Computed properties of Hf2Ti3Ir (R-3m)

Hf2Ti3Ir was derived from Zr2Ti3Ir (R-3m; itself a constructed crystal) by replacing Zr by Hf.

Our DFT code relaxed the cell in r2SCAN, with our DFT code's soft PAW datasets, plane waves to 500 eV, Gaussian smearing of 0.1 eV. A copy was also relaxed with the hybrid HSE06 (our DFT code), PBEsol (our DFT code) and the machine-learned potential SevenNet-0.

Computing times, on virtual CPUs of a shared AMD EPYC server
Method | k-points | One run
r2SCAN (our DFT code) | 8×8×8 | 45 s on 1 CPU
PBEsol (our DFT code) | 8×8×8 | 31 s on 1 CPU
SCAN+rVV10 (VASP) | 8×8×8 | not given
revTPSS (VASP) | 8×8×8 | not given
HSE06 (our DFT code) | 7×7×7 | 49 s on 6 CPUs
HISS (our DFT code) | 7×7×7 | 39 s on 6 CPUs
SevenNet-0 | n/a | under 1 s on 1 CPU
One run is the wall time to compute the 6-atom cell from scratch, at fixed geometry with those k-points, plus any analysis of its bands, orbitals and charges, which differs between methods.

HSE06 tends to make a metal's bands too wide and its moments too large, so a GGA is often nearer to measurement. The density of states is a broadened average over interpolated bands, and can be 20% or more from the value at the Fermi level itself.

The crystal is trigonal (R-3m). Its primitive cell in JSON:
{"lattice_angstrom": [[2.7588, 1.5928, 4.0891], [-2.7588, 1.5928, 4.0891], [0.0, -3.1856, 4.0891]], "species": ["Ti", "Ti", "Ti", "Hf", "Hf", "Ir"], "fractional": [[0.0, 0.0, 0.5], [0.5, 0.0, 0.0], [0.0, 0.5, 0.0], [0.3755, 0.3755, 0.3755], [0.6245, 0.6245, 0.6245], [0.0, 0.0, 0.0]]}

At 0 K, r2SCAN finds no imaginary vibration at the zone centre.

Formation energy (eV/atom): r2SCAN gives −0.463, HSE06 gives −0.457, PBEsol gives −0.439, SevenNet-0 gives −0.422
Volume per atom (Å³): r2SCAN gives 17.97, HSE06 gives 18.03, PBEsol gives 17.45, SevenNet-0 gives 18.23
Bulk modulus (GPa): HSE06 gives 150, PBEsol gives 152, SevenNet-0 gives 143
Density of states at E_F (states/eV per atom): r2SCAN gives 1.25, HSE06 gives 0.99, PBEsol gives 1.21
Shear modulus (GPa): HSE06 gives 58, PBEsol gives 59, SevenNet-0 gives 17
Debye temperature from elasticity (K): HSE06 gives 297, PBEsol gives 297, SevenNet-0 gives 166

It has no band gap in r2SCAN, and the states at the Fermi level are mainly Ti d and Hf d. It has none in HSE06 or HISS either.